Relaxed crystal structures

Ba4Ta25O40 (P2/m), relaxed in r2SCAN:
{"group": "P2/m", "cell": {"a": 6.601, "b": 4.094, "c": 33.072, "beta": 89.97}, "sites": [["Ba", "2m", 0.497, 0, 0.3015], ["Ba", "2m", 0.4996, 0, 0.1003], ["Ta", "1a", 0, 0, 0], ["Ta", "2m", 0.0004, 0, 0.7996], ["Ta", "2m", 0.0051, 0, 0.5993], ["Ta", "2n", 0.0994, 0.5, 0.1432], ["Ta", "2n", 0.1003, 0.5, 0.7422], ["Ta", "2n", 0.1, 0.5, 0.9427], ["Ta", "2n", 0.1007, 0.5, 0.3441], ["Ta", "2n", 0.1221, 0.5, 0.5407], ["Ta", "2n", 0.2849, 0.5, 0.0201], ["Ta", "2n", 0.285, 0.5, 0.2206], ["Ta", "2n", 0.2858, 0.5, 0.8196], ["Ta", "2n", 0.2897, 0.5, 0.6201], ["Ta", "2n", 0.2884, 0.5, 0.4238], ["O", "2m", 0.1179, 0, 0.5404], ["O", "2m", 0.1149, 0, 0.1408], ["O", "2m", 0.1143, 0, 0.3412], ["O", "2m", 0.1159, 0, 0.7402], ["O", "2m", 0.1156, 0, 0.9404], ["O", "2m", 0.2923, 0, 0.4225], ["O", "2m", 0.3001, 0, 0.6238], ["O", "2m", 0.2978, 0, 0.023], ["O", "2m", 0.2973, 0, 0.2233], ["O", "2m", 0.2982, 0, 0.8227], ["O", "2n", 0.1837, 0.5, 0.4796], ["O", "2n", 0.1951, 0.5, 0.6807], ["O", "2n", 0.1963, 0.5, 0.0809], ["O", "2n", 0.1969, 0.5, 0.8805], ["O", "2n", 0.196, 0.5, 0.2812], ["O", "2n", 0.4, 0.5, 0.3614], ["O", "2n", 0.4028, 0.5, 0.1611], ["O", "2n", 0.4069, 0.5, 0.5622], ["O", "2n", 0.4035, 0.5, 0.7605], ["O", "2n", 0.4034, 0.5, 0.9608]]}

Sr4Nb25O40 (P2/m), relaxed in r2SCAN:
{"group": "P2/m", "cell": {"a": 6.567, "b": 4.094, "c": 32.922, "beta": 89.89}, "sites": [["Sr", "2m", 0.4924, 0, 0.3017], ["Sr", "2m", 0.4988, 0, 0.1], ["Nb", "1a", 0, 0, 0], ["Nb", "2m", 0.0025, 0, 0.8005], ["Nb", "2m", 0.0095, 0, 0.6005], ["Nb", "2n", 0.0989, 0.5, 0.1417], ["Nb", "2n", 0.1044, 0.5, 0.7423], ["Nb", "2n", 0.1013, 0.5, 0.9421], ["Nb", "2n", 0.0986, 0.5, 0.3418], ["Nb", "2n", 0.127, 0.5, 0.5403], ["Nb", "2n", 0.2896, 0.5, 0.0202], ["Nb", "2n", 0.2875, 0.5, 0.22], ["Nb", "2n", 0.2926, 0.5, 0.8205], ["Nb", "2n", 0.2973, 0.5, 0.6218], ["Nb", "2n", 0.2868, 0.5, 0.4229], ["O", "2m", 0.1202, 0, 0.5413], ["O", "2m", 0.1153, 0, 0.14], ["O", "2m", 0.1121, 0, 0.3397], ["O", "2m", 0.1197, 0, 0.7411], ["O", "2m", 0.1177, 0, 0.9405], ["O", "2m", 0.2884, 0, 0.4206], ["O", "2m", 0.3046, 0, 0.6257], ["O", "2m", 0.2982, 0, 0.0234], ["O", "2m", 0.2954, 0, 0.2227], ["O", "2m", 0.3006, 0, 0.824], ["O", "2n", 0.1843, 0.5, 0.4787], ["O", "2n", 0.2062, 0.5, 0.6817], ["O", "2n", 0.2034, 0.5, 0.0803], ["O", "2n", 0.2057, 0.5, 0.8808], ["O", "2n", 0.2004, 0.5, 0.2799], ["O", "2n", 0.3956, 0.5, 0.3586], ["O", "2n", 0.4, 0.5, 0.1589], ["O", "2n", 0.4078, 0.5, 0.5626], ["O", "2n", 0.4048, 0.5, 0.76], ["O", "2n", 0.4026, 0.5, 0.9594]]}

Ca4Nb25O40 (P2/m), relaxed in r2SCAN:
{"group": "P2/m", "cell": {"a": 6.582, "b": 4.089, "c": 32.832, "beta": 90.76}, "sites": [["Ca", "2m", 0.452, 0, 0.3152], ["Ca", "2m", 0.4266, 0, 0.1062], ["Nb", "1a", 0, 0, 0], ["Nb", "2m", 0.0203, 0, 0.8008], ["Nb", "2m", 0.0177, 0, 0.6005], ["Nb", "2n", 0.0792, 0.5, 0.1421], ["Nb", "2n", 0.1264, 0.5, 0.7431], ["Nb", "2n", 0.1113, 0.5, 0.9423], ["Nb", "2n", 0.0798, 0.5, 0.341], ["Nb", "2n", 0.1295, 0.5, 0.5408], ["Nb", "2n", 0.2893, 0.5, 0.0213], ["Nb", "2n", 0.2749, 0.5, 0.2211], ["Nb", "2n", 0.309, 0.5, 0.8222], ["Nb", "2n", 0.3026, 0.5, 0.6216], ["Nb", "2n", 0.2797, 0.5, 0.4229], ["O", "2m", 0.1224, 0, 0.5414], ["O", "2m", 0.1038, 0, 0.14], ["O", "2m", 0.1059, 0, 0.3395], ["O", "2m", 0.13, 0, 0.7417], ["O", "2m", 0.1134, 0, 0.9408], ["O", "2m", 0.2829, 0, 0.4197], ["O", "2m", 0.3155, 0, 0.6263], ["O", "2m", 0.2956, 0, 0.0261], ["O", "2m", 0.279, 0, 0.2223], ["O", "2m", 0.3184, 0, 0.8258], ["O", "2n", 0.1829, 0.5, 0.4785], ["O", "2n", 0.2205, 0.5, 0.6821], ["O", "2n", 0.2025, 0.5, 0.082], ["O", "2n", 0.2187, 0.5, 0.8817], ["O", "2n", 0.1844, 0.5, 0.2798], ["O", "2n", 0.3867, 0.5, 0.3572], ["O", "2n", 0.3824, 0.5, 0.1586], ["O", "2n", 0.414, 0.5, 0.5628], ["O", "2n", 0.4192, 0.5, 0.762], ["O", "2n", 0.4023, 0.5, 0.9617]]}

Sr4Ta25O40 (P2/m), relaxed in r2SCAN:
{"group": "P2/m", "cell": {"a": 6.553, "b": 4.085, "c": 32.839, "beta": 89.93}, "sites": [["Sr", "2m", 0.4932, 0, 0.3023], ["Sr", "2m", 0.4992, 0, 0.1002], ["Ta", "1a", 0, 0, 0], ["Ta", "2m", 0.0015, 0, 0.8003], ["Ta", "2m", 0.0082, 0, 0.6003], ["Ta", "2n", 0.1002, 0.5, 0.1425], ["Ta", "2n", 0.1038, 0.5, 0.7426], ["Ta", "2n", 0.1015, 0.5, 0.9426], ["Ta", "2n", 0.0993, 0.5, 0.3427], ["Ta", "2n", 0.1242, 0.5, 0.5409], ["Ta", "2n", 0.2868, 0.5, 0.0203], ["Ta", "2n", 0.2859, 0.5, 0.2203], ["Ta", "2n", 0.2886, 0.5, 0.8205], ["Ta", "2n", 0.2931, 0.5, 0.6213], ["Ta", "2n", 0.2851, 0.5, 0.4228], ["O", "2m", 0.121, 0, 0.5409], ["O", "2m", 0.118, 0, 0.1397], ["O", "2m", 0.1154, 0, 0.3396], ["O", "2m", 0.1204, 0, 0.7405], ["O", "2m", 0.1193, 0, 0.94], ["O", "2m", 0.291, 0, 0.4214], ["O", "2m", 0.3054, 0, 0.6257], ["O", "2m", 0.3004, 0, 0.0237], ["O", "2m", 0.2986, 0, 0.2233], ["O", "2m", 0.3017, 0, 0.8241], ["O", "2n", 0.1833, 0.5, 0.4793], ["O", "2n", 0.2033, 0.5, 0.6819], ["O", "2n", 0.202, 0.5, 0.0809], ["O", "2n", 0.2031, 0.5, 0.8811], ["O", "2n", 0.1997, 0.5, 0.2807], ["O", "2n", 0.3994, 0.5, 0.3591], ["O", "2n", 0.4033, 0.5, 0.1594], ["O", "2n", 0.4095, 0.5, 0.5627], ["O", "2n", 0.4059, 0.5, 0.7602], ["O", "2n", 0.4047, 0.5, 0.9597]]}

Ba4Nb25O40 (P2/m), relaxed in PBEsol:
{"group": "P2/m", "cell": {"a": 6.572, "b": 4.088, "c": 32.907, "beta": 89.96}, "sites": [["Ba", "2m", 0.4972, 0, 0.301], ["Ba", "2m", 0.4994, 0, 0.1001], ["Nb", "1a", 0, 0, 0], ["Nb", "2m", 0.0009, 0, 0.8], ["Nb", "2m", 0.0051, 0, 0.5997], ["Nb", "2n", 0.0981, 0.5, 0.142], ["Nb", "2n", 0.0998, 0.5, 0.7416], ["Nb", "2n", 0.0993, 0.5, 0.9419], ["Nb", "2n", 0.1003, 0.5, 0.3425], ["Nb", "2n", 0.1209, 0.5, 0.54], ["Nb", "2n", 0.2899, 0.5, 0.0198], ["Nb", "2n", 0.2893, 0.5, 0.2201], ["Nb", "2n", 0.2914, 0.5, 0.8197], ["Nb", "2n", 0.2957, 0.5, 0.6205], ["Nb", "2n", 0.2916, 0.5, 0.4234], ["O", "2m", 0.1154, 0, 0.5409], ["O", "2m", 0.1121, 0, 0.1406], ["O", "2m", 0.1108, 0, 0.3408], ["O", "2m", 0.1138, 0, 0.7407], ["O", "2m", 0.1132, 0, 0.9406], ["O", "2m", 0.2916, 0, 0.4213], ["O", "2m", 0.2994, 0, 0.6238], ["O", "2m", 0.2969, 0, 0.0226], ["O", "2m", 0.296, 0, 0.2225], ["O", "2m", 0.2979, 0, 0.8225], ["O", "2n", 0.1878, 0.5, 0.479], ["O", "2n", 0.1999, 0.5, 0.6806], ["O", "2n", 0.2005, 0.5, 0.0802], ["O", "2n", 0.2017, 0.5, 0.8801], ["O", "2n", 0.2003, 0.5, 0.2802], ["O", "2n", 0.3964, 0.5, 0.3602], ["O", "2n", 0.3995, 0.5, 0.1599], ["O", "2n", 0.404, 0.5, 0.5619], ["O", "2n", 0.4012, 0.5, 0.7599], ["O", "2n", 0.4008, 0.5, 0.9599]]}
